Relaxed structures: Fm-3m MgO(100) on P63/mmc MoTe2(0001)

6 cells of MgO(100) on 5 of MoTe2(0001), with [01-1] along [1-100]; the film is strained by +3.8% and −0.1% in the plane and −0.8% along its normal. The learned potential PET-MAD placed the film on the substrate, for up to three pairs of terminations. DFT then relaxed up to 6 Å on each side of the interface, with the rest of the substrate held and the rest of the film rigid, and the same atoms of each slab alone.

The strained slab of Fm-3m MgO(100) alone (54 Mg and 54 O atoms), relaxed in r2SCAN+rVV10:
108
Lattice="0 6.1415 0 -8.8645 -3.0708 0 0 0 30.24" pbc="T T F"
O -7.675 -2.59 6.784
Mg -6.198 -1.054 6.827
Mg -3.243 -1.054 6.827
O -7.675 0.481 6.784
O -4.721 0.481 6.784
O -1.766 0.481 6.784
Mg -6.198 2.016 6.827
Mg -3.243 2.016 6.827
Mg -0.288 2.016 6.827
O -4.721 3.552 6.784
O -1.766 3.552 6.784
Mg -0.288 5.087 6.827
Mg -7.675 -2.59 8.883
O -6.198 -1.054 8.89
O -3.243 -1.054 8.89
Mg -7.675 0.481 8.883
Mg -4.721 0.481 8.883
Mg -1.766 0.481 8.883
O -6.198 2.016 8.89
O -3.243 2.016 8.89
O -0.288 2.016 8.89
Mg -4.721 3.552 8.883
Mg -1.766 3.552 8.883
O -0.288 5.087 8.89
O -7.675 -2.59 10.965
Mg -6.198 -1.054 10.966
Mg -3.243 -1.054 10.966
O -7.675 0.481 10.965
O -4.72 0.481 10.965
O -1.765 0.481 10.965
Mg -6.198 2.016 10.966
Mg -3.243 2.016 10.966
Mg -0.288 2.016 10.966
O -4.72 3.552 10.965
O -1.765 3.552 10.965
Mg -0.288 5.087 10.966
Mg -7.675 -2.59 13.044
O -6.197 -1.054 13.044
O -3.243 -1.054 13.044
Mg -7.675 0.481 13.044
Mg -4.72 0.481 13.044
Mg -1.765 0.481 13.044
O -6.197 2.016 13.044
O -3.243 2.016 13.044
O -0.288 2.016 13.044
Mg -4.72 3.552 13.044
Mg -1.765 3.552 13.044
O -0.288 5.087 13.044
O -7.675 -2.59 15.12
Mg -6.197 -1.054 15.12
Mg -3.243 -1.054 15.12
O -7.675 0.481 15.12
O -4.72 0.481 15.12
O -1.765 0.481 15.12
Mg -6.197 2.016 15.12
Mg -3.243 2.016 15.12
Mg -0.288 2.016 15.12
O -4.72 3.552 15.12
O -1.765 3.552 15.12
Mg -0.288 5.087 15.12
Mg -7.675 -2.59 17.196
O -6.197 -1.054 17.196
O -3.243 -1.054 17.196
Mg -7.675 0.481 17.196
Mg -4.72 0.481 17.196
Mg -1.765 0.481 17.196
O -6.197 2.016 17.196
O -3.243 2.016 17.196
O -0.288 2.016 17.196
Mg -4.72 3.552 17.196
Mg -1.765 3.552 17.196
O -0.288 5.087 17.196
O -7.677 -2.591 19.259
Mg -6.2 -1.055 19.274
Mg -3.245 -1.055 19.274
O -7.677 0.48 19.259
O -4.722 0.48 19.259
O -1.767 0.48 19.259
Mg -6.2 2.016 19.274
Mg -3.245 2.016 19.274
Mg -0.29 2.016 19.274
O -4.722 3.551 19.259
O -1.767 3.551 19.259
Mg -0.29 5.087 19.274
O -6.201 -1.055 21.332
O -3.246 -1.055 21.332
O -6.201 2.016 21.332
O -3.246 2.016 21.332
O -0.291 2.016 21.332
O -0.291 5.086 21.332
Mg -7.677 -2.59 21.35
Mg -7.677 0.481 21.35
Mg -4.722 0.481 21.35
Mg -1.767 0.481 21.35
Mg -4.722 3.552 21.35
Mg -1.767 3.552 21.35
O -7.677 -2.59 23.439
Mg -6.2 -1.055 23.417
Mg -3.245 -1.055 23.417
O -7.677 0.48 23.439
O -4.722 0.48 23.439
O -1.767 0.48 23.439
Mg -6.2 2.016 23.417
Mg -3.245 2.016 23.417
Mg -0.29 2.016 23.417
O -4.722 3.551 23.439
O -1.767 3.551 23.439
Mg -0.29 5.087 23.417
